Relaxed crystal structures

Fe2CoAl2B2 (Cmmm), relaxed in r2SCAN:
{"group": "Cmmm", "cell": {"a": 2.911, "b": 16.719, "c": 2.829}, "sites": [["Fe", "4i", 0, 0.183, 0], ["Co", "2a", 0, 0, 0], ["Al", "4j", 0, 0.4173, 0.5], ["B", "4j", 0, 0.2795, 0.5]]}

Mn2AlB2 (Cmmm), no spin, relaxed in r2SCAN:
{"group": "Cmmm", "cell": {"a": 2.871, "b": 10.979, "c": 2.8}, "sites": [["Mn", "4i", 0, 0.1437, 0], ["Al", "2c", 0.5, 0, 0.5], ["B", "4j", 0, 0.2948, 0.5]]}
